Relaxed structures from a DFT study of these cases:
- an O vacancy with added S near the interface of amorphous HfO2 on amorphous InGa3Zn2O8
- an O vacancy near the interface of amorphous HfO2 on amorphous InGa3Zn2O8

They can include metastable forms and reference structures, such as a clean host or a free molecule. Learned potentials proposed many of the starting structures, and made any amorphous part.

A periodic cell (Ga30Hf40In10O159SZn20, charge +1, net moment 1 μB), relaxed in r2SCAN:
260
Lattice="11 0 0 0 11 0 0 0 25.96" pbc="T T T"
O 6.327 8.387 0.003
Ga 0.894 4.832 0.223
O 0.664 1.337 0.37
Ga 1.845 9.351 0.553
O 4.545 5.74 0.743
O 4.306 10.996 0.664
O 0.591 8.029 0.814
O 3.486 8.464 0.919
Zn 4.793 1.895 0.993
O 10.304 5.819 0.958
In 9.752 2.454 1.091
O 7.716 9.969 1.326
Zn 7.304 0.86 1.727
O 1.87 5.518 1.695
O 7.212 5.88 1.71
Zn 7.115 7.979 1.788
In 9.814 9.837 1.821
O 1.063 10.373 1.919
Ga 1.43 1.317 2.118
O 6.238 2.629 2.146
Zn 5.747 4.587 2.09
Ga 4.533 9.787 2.102
O 3.186 2.047 2.18
Ga 0.539 6.782 2.281
O 9.083 7.799 2.312
O 0.619 3.066 2.364
O 9.361 0.876 2.461
O 8.896 3.725 2.546
Ga 8.923 5.605 2.532
In 3.496 6.788 2.475
Zn 2.688 3.861 2.715
O 5.266 8.096 2.862
O 5.796 0.07 3.001
O 1.728 7.871 3.178
O 4.29 4.935 3.395
O 3.364 10.181 3.475
Zn 7.572 2.861 3.637
O 10.61 5.807 3.564
Zn 4.082 1.026 3.702
Ga 1.518 9.687 3.715
Ga 0.222 4.092 3.89
O 1.192 0.783 4.033
O 10.344 9.67 3.974
O 8.182 6.08 4.273
In 10.105 0.831 4.492
In 9.097 7.971 4.462
Ga 6.771 10.673 4.492
O 1.953 4.311 4.566
Ga 5.493 7.902 4.715
O 7.138 8.908 4.693
O 8.038 1.015 4.917
O 3.507 6.951 4.881
O 10.277 2.985 5.011
O 6.631 3.566 5.115
Ga 3.519 5.098 5.177
O 3.713 1.968 5.277
Ga 7.233 5.21 5.537
O 1.67 9.418 5.593
O 5.894 6.44 5.716
O 5.923 0.271 6.015
In 1.926 1.209 5.989
Ga 2.817 8.119 6.101
Zn 5.088 2.903 6.18
O 9.778 7.947 6.414
O 4.634 8.737 6.365
O 10.829 0.354 6.541
Zn 0.036 9.364 6.66
Ga 7.506 1.182 6.763
Ga 10.479 3.436 6.782
O 4.111 4.544 6.857
O 10.576 5.213 7.152
Ga 4.797 10.421 7.157
O 1.089 2.658 7.262
O 7.938 5.249 7.265
O 3.085 0.061 7.423
Zn 5.719 7.25 7.419
O 9.106 2.336 7.508
O 6.338 2.365 7.606
Ga 9.133 6.671 7.568
O 2.101 7.533 7.692
O 8.33 10.81 7.79
Zn 0.965 5.977 8.115
Ga 9.95 0.679 8.204
O 7.439 7.714 8.193
O 0.427 9.875 8.648
In 7.738 3.647 8.66
O 5.795 10.481 8.7
Ga 4.255 4.692 8.775
Ga 7.472 9.461 8.85
Zn 1.934 2.598 8.895
O 4.618 6.663 8.91
Ga 2.233 10.355 8.901
O 10.286 6.979 9.102
Zn 5.488 1.573 9.225
O 3.859 2.903 9.192
Ga 2.894 7.452 9.429
O 2.412 5.541 9.475
O 3.517 9.223 9.606
O 6.064 4.589 9.727
O 1.991 0.788 9.982
O 9.959 1.095 10.044
O 9.285 4.174 9.963
Ga 10.749 8.713 9.963
O 7.259 2.078 10.104
O 8.969 9.32 10.066
In 6.301 6.636 10.278
Ga 9.639 5.881 10.509
O 6.419 8.835 10.523
O 1.29 3.213 10.596
O 1.382 7.901 10.609
Ga 4.896 9.976 10.722
O 4.862 0.825 10.904
Ga 8.373 0.97 11.076
O 8.214 6.822 11.074
Zn 0.605 0.359 11.212
Ga 1.868 4.944 11.206
In 3.247 2.069 11.302
In 10.426 3.133 11.529
Zn 6.749 3.301 11.547
O 0.078 5.43 11.558
Ga 8.008 8.72 11.628
O 3.445 4.125 11.724
O 10.993 9.582 11.866
O 5.082 6.674 11.979
O 7.96 10.583 12.201
Ga 1.043 8.072 12.515
O 4.529 9.541 12.475
O 10.638 1.279 12.622
O 7.877 1.991 12.655
Ga 4.584 5.111 12.701
O 2.086 6.359 12.847
O 2.415 0.953 12.872
O 5.829 3.827 13.075
S 8.761 4.252 13.121
O 0.939 3.614 13.242
Zn 5.653 8.15 13.211
Zn 9.851 10.5 13.206
O 7.571 8.171 13.321
O 10.516 7.334 13.386
Zn 3.24 10.305 13.601
Hf 0.285 5.455 13.762
O 1.971 8.675 14.076
Hf 7.104 0.804 14.185
Hf 1.122 1.844 14.185
O 4.203 5.248 14.544
Zn 8.881 7.367 14.488
Hf 3.095 6.997 14.745
O 8.675 10.642 14.752
O 5.325 1.829 14.914
O 4.887 7.899 14.982
O 0.368 0.019 15.132
O 10.425 2.421 15.239
Hf 5.546 3.862 15.17
O 1.597 5.677 15.294
O 6 10.421 15.296
O 7.938 2.039 15.509
O 10.038 5.625 15.456
O 3.03 10.607 15.515
O 2.34 2.553 15.592
O 7.155 4.906 15.685
Hf 9.033 3.877 15.853
Hf 9.642 0.791 16.085
O 7.971 7.743 16.16
Hf 1.341 9.529 16.22
Hf 4.598 0.535 16.362
Hf 6.175 8.692 16.422
O 2.571 7.713 16.6
O 10.872 7.954 16.66
Hf 0.629 6.082 17.025
O 0.055 3.94 17.112
O 5.222 3.924 17.151
Hf 1.935 3.047 17.414
O 10.212 10.297 17.449
O 5.446 7.155 17.606
O 6.037 1.143 17.701
O 8.466 4.237 17.721
O 4.804 9.744 17.651
Hf 6.811 5.562 17.801
Hf 9.113 8.421 17.777
O 3.531 1.758 17.916
O 9.452 1.772 17.891
O 7.463 9.635 17.913
O 2.122 10.024 17.936
O 2.229 4.983 17.984
Hf 3.602 8.095 18.416
O 1.014 1.625 18.539
O 8.207 6.785 18.696
Hf 5.317 2.767 18.855
Hf 10.068 3.574 18.922
O 10.739 5.727 18.886
O 1.644 7.555 19.061
Hf 10.207 0.381 19.203
Hf 6.566 10.981 19.315
Hf 2.728 0.404 19.386
O 6.136 4.693 19.458
O 10.114 8.398 19.566
O 3.826 6.452 19.684
O 6.998 2.059 19.856
Hf 1.784 5.659 19.936
O 4.701 0.908 20.025
O 3.402 9.426 20.066
O 8.485 10.775 20.123
O 0.839 3.827 20.193
O 0.838 10.728 20.238
O 8.895 4.47 20.28
O 9.948 2.028 20.449
O 4.193 3.418 20.438
Hf 9.45 6.453 20.449
Hf 0.911 8.732 20.594
O 6.22 9.758 20.969
O 2.402 1.574 21.119
Hf 4.738 5.315 21.182
Hf 7.612 3.278 21.334
O 0.394 6.731 21.297
O 8.081 7.67 21.329
Hf 0.606 2.284 21.534
O 2.662 5.56 21.756
Hf 8.175 9.61 21.838
Hf 4.425 9.031 21.874
Hf 4.234 2.001 22.031
O 6.63 4.905 22.005
O 5.319 7.17 22.017
O 10.318 9.426 21.975
O 2.324 8.4 22.122
O 6.237 2.137 22.526
O 9.126 5.68 22.462
O 4.249 10.95 22.528
O 4.255 3.971 22.91
O 8.715 2.812 22.957
Hf 7.258 6.671 22.961
O 0.492 3.491 23.102
Hf 1.665 6.735 23.105
O 0.47 0.932 23.223
O 7.246 8.701 23.503
O 8.732 10.749 23.509
Hf 10.727 10.146 23.784
Hf 9.67 4.388 23.893
O 3.192 1.708 24.017
O 0.373 8.188 23.983
O 4.305 8.912 24.022
Hf 7.125 2.194 24.426
O 3.14 6.356 24.414
O 0.34 5.776 24.524
O 5.826 5.958 24.478
Hf 3.949 10.85 24.563
O 6.096 0.298 24.686
Hf 1.293 2.191 24.662
O 8.523 6.547 24.729
Hf 4.172 4.481 24.8
O 1.935 10.28 24.943
O 8.058 3.916 25.091
Hf 7.534 9.964 25.161
O 5.446 2.996 25.405
Hf 10.227 7.346 25.415
Hf 4.671 7.454 25.378
O 10.702 3.489 25.521
O 2.357 3.823 25.48
O 9.651 9.411 25.53
Zn 7.235 5.483 25.82
O 8.232 1.264 25.888

A periodic cell (Ga30Hf40In10O159SZn20, charge +1, net moment 1 μB), relaxed in r2SCAN:
260
Lattice="11 0 0 0 11 0 0 0 25.96" pbc="T T T"
O 6.348 8.337 0.002
Ga 0.887 4.819 0.234
O 0.658 1.323 0.378
Ga 1.85 9.328 0.557
O 4.556 5.712 0.73
O 4.318 10.982 0.674
O 0.607 7.997 0.804
O 3.5 8.442 0.915
Zn 4.796 1.883 0.999
O 10.294 5.803 0.975
In 9.75 2.436 1.097
O 7.696 9.957 1.331
Zn 7.295 0.849 1.723
O 1.871 5.505 1.702
O 7.219 5.863 1.712
Zn 7.119 7.962 1.798
In 9.803 9.834 1.826
O 1.06 10.352 1.921
Ga 1.431 1.301 2.12
Zn 5.756 4.572 2.1
Ga 4.539 9.772 2.107
O 3.188 2.033 2.185
O 6.241 2.616 2.154
Ga 0.54 6.771 2.287
O 9.092 7.797 2.31
O 0.624 3.054 2.37
O 9.356 0.862 2.473
Ga 8.928 5.586 2.535
In 3.499 6.778 2.466
O 8.905 3.707 2.558
Zn 2.687 3.848 2.716
O 5.272 8.082 2.863
O 5.795 0.06 3.013
O 1.731 7.859 3.181
O 4.289 4.934 3.391
O 3.364 10.164 3.475
Zn 7.579 2.843 3.644
O 10.614 5.798 3.575
Zn 4.079 1.009 3.706
Ga 1.516 9.674 3.717
Ga 0.225 4.08 3.892
O 1.195 0.77 4.037
O 10.345 9.66 3.982
O 8.186 6.078 4.271
In 10.111 0.82 4.5
In 9.106 7.962 4.468
Ga 6.78 10.667 4.497
O 1.956 4.3 4.569
Ga 5.498 7.897 4.715
O 7.146 8.901 4.694
O 8.046 1.012 4.928
O 3.512 6.95 4.889
O 10.286 2.976 5.02
O 6.629 3.572 5.104
Ga 3.517 5.098 5.173
O 3.716 1.945 5.286
Ga 7.241 5.208 5.539
O 1.672 9.412 5.598
O 5.909 6.443 5.723
O 5.934 0.265 6.021
In 1.929 1.189 5.999
Ga 2.826 8.12 6.11
Zn 5.092 2.9 6.164
O 9.781 7.941 6.429
O 4.643 8.739 6.363
O 10.834 0.343 6.552
Zn 0.048 9.354 6.681
Ga 7.511 1.173 6.774
Ga 10.495 3.431 6.789
O 4.116 4.54 6.846
O 10.588 5.206 7.176
Ga 4.804 10.418 7.159
O 1.098 2.644 7.271
O 7.954 5.246 7.265
O 3.091 0.046 7.437
Zn 5.73 7.266 7.417
O 9.119 2.336 7.52
O 6.345 2.372 7.593
Ga 9.146 6.663 7.585
O 2.111 7.557 7.712
O 8.34 10.804 7.804
Zn 0.976 5.997 8.117
Ga 9.959 0.678 8.213
O 7.442 7.707 8.231
In 7.752 3.647 8.662
O 0.444 9.871 8.668
O 5.8 10.48 8.701
Ga 4.27 4.7 8.755
Zn 1.932 2.595 8.911
O 4.62 6.676 8.897
Ga 7.485 9.467 8.879
Ga 2.251 10.352 8.927
O 10.289 6.971 9.127
Zn 5.479 1.576 9.195
O 3.853 2.921 9.2
O 2.416 5.545 9.468
Ga 2.914 7.461 9.452
O 6.067 4.609 9.688
O 3.532 9.233 9.662
O 2.002 0.796 9.995
O 9.253 4.174 10.028
Ga 10.768 8.708 9.986
O 9.972 1.089 10.052
O 7.269 2.044 10.068
O 8.991 9.326 10.099
In 6.323 6.663 10.253
Ga 9.635 5.885 10.545
O 6.455 8.873 10.54
O 1.256 3.204 10.61
O 1.396 7.894 10.627
Ga 4.925 10.004 10.749
O 4.873 0.859 10.885
Ga 8.393 0.977 11.086
O 8.213 6.835 11.102
Zn 0.593 0.369 11.199
Ga 1.844 4.931 11.169
In 3.254 2.074 11.318
Zn 6.695 3.247 11.485
In 10.411 3.147 11.595
O 0.089 5.441 11.588
O 3.408 4.141 11.739
Ga 8.03 8.731 11.664
O 5.024 6.803 11.901
O 0.026 9.592 11.883
O 7.981 10.606 12.242
Ga 1.083 8.098 12.545
O 4.656 9.655 12.534
O 10.65 1.275 12.64
O 7.886 2.045 12.622
Ga 4.535 5.234 12.612
O 2.45 0.943 12.889
O 5.88 4.042 12.925
O 2.115 6.405 12.885
S 8.791 4.281 13.198
Zn 5.682 8.171 13.234
O 0.954 3.62 13.305
Zn 9.934 10.46 13.283
O 10.552 7.373 13.426
O 7.602 8.176 13.362
Zn 3.341 10.336 13.686
Hf 0.331 5.493 13.789
Hf 7.135 0.733 14.131
O 2.037 8.726 14.099
Hf 1.134 1.815 14.174
O 5.373 1.886 14.51
O 4.241 5.327 14.477
Zn 8.884 7.352 14.554
Hf 3.14 7.05 14.776
O 8.696 10.563 14.786
Hf 5.566 3.889 14.99
O 4.9 8.007 15.001
O 0.381 10.982 15.101
O 10.48 2.38 15.296
O 1.644 5.696 15.329
O 5.937 10.589 15.389
O 7.967 2.003 15.46
O 10.045 5.651 15.45
O 2.452 2.341 15.607
O 3.134 10.648 15.609
O 7.109 4.849 15.749
Hf 9.092 3.846 15.839
Hf 9.636 0.765 16.1
Hf 4.509 1.042 16.182
Hf 1.418 9.572 16.242
O 7.896 7.668 16.256
Hf 6.149 8.849 16.501
O 2.603 7.735 16.638
O 10.898 7.981 16.645
O 4.803 3.29 16.73
O 0.117 3.979 17.074
Hf 0.686 6.122 17.057
Hf 1.967 3.047 17.39
O 5.425 7.161 17.536
O 10.294 10.339 17.475
O 5.923 1.102 17.647
O 8.603 4.361 17.67
Hf 7.003 5.784 17.667
Hf 9.185 8.481 17.766
O 7.583 9.758 17.811
O 9.405 1.795 17.883
O 3.426 1.707 18.022
O 2.265 4.962 18.035
O 2.133 10.039 17.984
O 4.991 9.63 18.055
Hf 3.654 8.065 18.466
O 0.928 1.767 18.585
O 8.277 6.889 18.747
Hf 5.291 2.77 18.759
Hf 10.115 3.59 18.898
O 6.058 4.656 18.942
O 10.769 5.736 18.891
O 1.652 7.535 19.06
Hf 10.129 0.413 19.233
Hf 6.453 10.913 19.262
Hf 2.703 0.402 19.442
O 10.16 8.447 19.555
O 3.844 6.461 19.744
O 6.953 2.055 19.792
Hf 1.776 5.659 19.964
O 4.676 0.899 20.062
O 8.42 10.761 20.12
O 8.868 4.483 20.218
O 3.272 9.414 20.154
O 0.779 3.877 20.285
O 0.783 10.797 20.264
O 4.291 3.444 20.429
O 9.861 2.065 20.481
Hf 9.481 6.447 20.461
Hf 0.956 8.768 20.586
O 6.184 9.721 20.979
O 2.397 1.639 21.144
Hf 4.688 5.312 21.25
Hf 7.677 3.193 21.282
O 0.406 6.767 21.303
O 8.098 7.659 21.327
Hf 0.571 2.276 21.547
O 6.649 4.888 21.812
O 2.641 5.547 21.793
Hf 8.152 9.599 21.83
Hf 4.402 9.024 21.906
Hf 4.26 1.994 22.009
O 10.308 9.435 21.973
O 5.315 7.155 22.058
O 2.305 8.404 22.192
O 9.132 5.64 22.437
O 6.266 2.127 22.511
O 4.235 10.949 22.538
O 4.269 3.964 22.919
Hf 7.26 6.634 22.928
O 8.726 2.791 22.973
O 0.488 3.472 23.125
Hf 1.641 6.738 23.133
O 0.461 0.916 23.234
O 7.264 8.653 23.508
O 8.706 10.736 23.512
Hf 10.7 10.135 23.78
Hf 9.659 4.381 23.911
O 3.196 1.709 24.037
O 0.332 8.176 23.995
O 4.32 8.913 24.039
Hf 7.138 2.168 24.419
O 3.139 6.343 24.42
O 0.331 5.767 24.546
O 5.835 5.918 24.451
Hf 3.943 10.854 24.576
O 6.097 0.279 24.684
Hf 1.291 2.178 24.667
O 8.537 6.481 24.703
Hf 4.168 4.452 24.822
O 1.944 10.265 24.954
O 8.046 3.892 25.099
Hf 7.52 9.934 25.162
O 5.447 2.971 25.406
Hf 10.204 7.334 25.434
Hf 4.682 7.429 25.362
O 10.696 3.478 25.533
O 2.351 3.81 25.497
O 9.631 9.395 25.544
Zn 7.225 5.466 25.819
O 8.235 1.247 25.895

A periodic cell (Ga30Hf40In10O159SZn20, charge +2), relaxed in r2SCAN:
260
Lattice="11 0 0 0 11 0 0 0 25.96" pbc="T T T"
O 6.346 8.345 -0.002
Ga 0.891 4.837 0.214
O 0.644 1.317 0.372
Ga 1.841 9.338 0.55
O 4.535 5.725 0.723
O 4.301 10.978 0.658
O 0.635 7.97 0.772
O 3.489 8.448 0.914
Zn 4.776 1.881 0.999
O 10.286 5.816 0.953
In 9.743 2.439 1.104
O 7.698 9.945 1.335
Zn 7.289 0.844 1.732
O 1.851 5.491 1.706
O 7.209 5.865 1.709
Zn 7.11 7.961 1.804
In 9.786 9.826 1.847
O 1.025 10.338 1.921
Ga 1.405 1.286 2.124
O 6.229 2.615 2.146
Zn 5.733 4.572 2.078
Ga 4.521 9.764 2.098
O 3.161 2.016 2.175
Ga 0.516 6.762 2.28
O 9.086 7.783 2.338
O 0.594 3.026 2.39
O 9.335 0.862 2.484
Ga 8.91 5.592 2.549
In 3.475 6.765 2.468
O 8.904 3.709 2.579
Zn 2.646 3.828 2.712
O 5.254 8.066 2.862
O 5.78 0.047 2.994
O 1.701 7.854 3.179
O 4.263 4.896 3.377
O 3.342 10.153 3.463
Zn 7.551 2.854 3.639
O 10.596 5.781 3.574
Zn 4.053 0.993 3.697
Ga 1.495 9.672 3.723
Ga 0.179 4.054 3.908
O 1.173 0.749 4.049
O 10.312 9.65 4.007
O 8.166 6.062 4.299
In 10.084 0.801 4.517
In 9.088 7.946 4.502
Ga 6.753 10.649 4.486
O 1.917 4.269 4.581
Ga 5.487 7.868 4.71
O 7.124 8.884 4.704
O 3.486 6.896 4.869
O 8.019 0.982 4.951
O 10.287 2.938 5.069
O 6.634 3.548 5.134
Ga 3.495 5.044 5.157
O 3.688 1.964 5.252
Ga 7.226 5.191 5.575
O 1.635 9.388 5.597
O 5.883 6.423 5.741
O 5.867 0.257 5.984
In 1.899 1.256 6
Zn 5.087 2.859 6.146
Ga 2.778 8.078 6.061
O 4.583 8.717 6.327
O 9.749 7.913 6.481
O 10.8 0.344 6.581
Zn 0.023 9.347 6.69
Ga 7.448 1.129 6.777
Ga 10.482 3.357 6.85
O 4.074 4.477 6.841
Ga 4.731 10.401 7.115
O 10.498 5.143 7.219
O 7.913 5.208 7.313
O 3.041 0.084 7.437
O 1.122 2.653 7.35
Zn 5.636 7.264 7.419
O 6.285 2.313 7.617
O 9.08 2.326 7.608
Ga 9.095 6.627 7.627
O 2.026 7.5 7.647
O 8.287 10.768 7.803
Zn 0.989 5.911 7.925
Ga 9.9 0.632 8.235
O 7.365 7.66 8.271
O 5.752 10.405 8.634
In 7.67 3.613 8.716
Ga 4.248 4.686 8.717
O 0.385 9.87 8.703
O 4.502 6.674 8.877
Ga 7.413 9.436 8.871
Ga 2.195 10.398 8.936
Zn 1.909 2.469 9.056
Zn 5.465 1.476 9.214
O 10.158 6.914 9.214
O 3.804 2.969 9.412
O 2.318 5.465 9.375
Ga 2.801 7.419 9.401
O 5.998 4.662 9.568
O 3.431 9.185 9.564
Ga 10.695 8.688 10.009
O 2.067 0.789 10.098
O 9.838 0.997 10.08
O 8.901 9.323 10.145
O 7.1 2.118 10.157
In 6.296 6.649 10.194
O 0.646 3.187 10.38
O 8.776 4.219 10.488
O 6.359 8.831 10.544
O 1.321 7.795 10.603
Ga 9.498 5.909 10.656
Ga 4.781 9.856 10.726
Ga 1.495 4.729 10.848
O 4.9 0.662 10.867
Ga 8.225 0.985 11.023
Zn 0.504 0.471 11.093
O 8.113 6.884 11.265
In 3.721 2.193 11.518
Zn 6.972 3.529 11.733
O 10.937 5.349 11.711
Ga 7.906 8.835 11.701
O 4.992 6.562 11.827
O 0.078 9.626 11.811
In 10.129 3.091 11.873
O 2.746 4.08 12.016
O 7.732 10.726 12.252
O 4.331 9.307 12.419
O 8.269 2.181 12.548
Ga 4.24 5.073 12.486
Ga 1.148 8.164 12.508
O 5.215 3.454 12.622
O 10.935 1.278 12.749
O 2.778 1.116 13.026
O 2.132 6.545 12.954
Zn 5.601 7.981 13.119
O 10.552 7.464 13.38
O 7.469 8.384 13.409
Zn 10.241 10.34 13.4
S 7.739 5.18 13.521
Zn 3.373 10.335 13.635
O 0.115 3.608 13.838
Hf 0.42 5.654 13.779
Hf 7.442 0.774 14.111
Hf 1.336 1.848 14.155
O 2.038 8.76 14.154
O 4.299 5.392 14.322
Zn 8.763 7.306 14.368
O 5.705 1.802 14.845
Hf 3.175 7.078 14.75
O 8.899 10.595 14.798
O 0.469 10.824 14.894
O 7.121 4.491 14.968
O 4.964 7.969 14.968
Hf 4.967 3.659 15.105
O 8.661 2.087 15.247
O 3.014 2.942 15.347
O 1.727 5.697 15.338
O 6.232 10.45 15.271
O 10.117 5.808 15.409
O 3.121 10.774 15.516
Hf 9.1 4.04 15.671
O 0.67 1.878 16.045
Hf 9.969 0.767 16.145
O 7.984 7.601 16.203
Hf 1.468 9.52 16.194
Hf 4.811 0.512 16.314
Hf 6.281 8.704 16.373
O 2.675 7.798 16.611
O 10.954 8.014 16.676
O 5.406 4.021 17.008
O 10.935 4.02 16.965
Hf 0.614 6.094 16.99
Hf 1.932 2.995 17.192
O 8.347 4.379 17.418
O 10.299 10.323 17.509
O 5.458 7.234 17.61
O 4.939 9.823 17.623
O 6.138 1.235 17.675
O 3.583 1.83 17.795
Hf 9.174 8.424 17.773
O 9.536 1.796 17.902
Hf 6.785 5.683 17.905
O 7.559 9.659 17.88
O 2.216 10.106 17.913
O 2.136 4.875 17.982
Hf 3.636 8.161 18.446
O 1.127 1.843 18.685
Hf 5.337 2.821 18.808
O 10.715 5.77 18.827
O 8.191 6.853 18.76
Hf 10.11 3.624 18.873
O 1.662 7.596 19.048
Hf 10.16 0.421 19.286
Hf 2.727 0.52 19.342
Hf 6.559 10.996 19.285
O 6.049 4.787 19.436
O 3.811 6.462 19.649
O 10.116 8.415 19.568
O 4.709 0.939 19.945
O 6.981 2.118 19.859
Hf 1.78 5.692 19.903
O 8.779 4.483 20.067
O 3.435 9.468 20.064
O 8.454 10.811 20.146
O 0.85 10.765 20.188
O 0.686 3.96 20.29
O 4.223 3.417 20.419
Hf 9.459 6.431 20.442
O 9.916 2.087 20.475
Hf 0.917 8.768 20.59
O 6.228 9.756 20.941
O 2.418 1.615 21.154
Hf 4.715 5.317 21.185
O 0.392 6.764 21.275
Hf 7.688 3.272 21.359
O 8.14 7.659 21.37
Hf 0.619 2.337 21.538
O 2.648 5.563 21.726
Hf 4.432 9.049 21.87
Hf 8.166 9.604 21.855
Hf 4.256 2.022 22.036
O 6.622 4.882 21.965
O 5.33 7.169 21.993
O 10.326 9.485 21.951
O 2.332 8.409 22.106
O 9.105 5.526 22.356
O 6.269 2.146 22.52
O 4.277 10.966 22.518
O 4.25 3.976 22.903
Hf 7.25 6.633 22.934
O 8.735 2.779 23.008
O 0.509 3.494 23.134
Hf 1.663 6.74 23.09
O 0.463 0.942 23.216
O 7.244 8.675 23.504
O 8.724 10.732 23.521
Hf 10.725 10.158 23.784
Hf 9.659 4.391 23.929
O 0.349 8.188 23.949
O 3.198 1.709 24.023
O 4.308 8.913 24.015
Hf 7.129 2.176 24.44
O 3.147 6.352 24.386
O 0.346 5.777 24.514
O 5.837 5.949 24.464
O 8.576 6.448 24.643
Hf 3.949 10.852 24.561
O 6.095 0.282 24.686
Hf 1.291 2.181 24.669
Hf 4.167 4.468 24.809
O 1.928 10.274 24.94
O 8.053 3.89 25.129
Hf 7.526 9.945 25.17
O 5.436 2.981 25.406
Hf 10.23 7.347 25.404
Hf 4.672 7.447 25.365
O 10.703 3.482 25.538
O 2.355 3.819 25.485
O 9.644 9.388 25.54
Zn 7.239 5.483 25.814
O 8.228 1.234 25.902
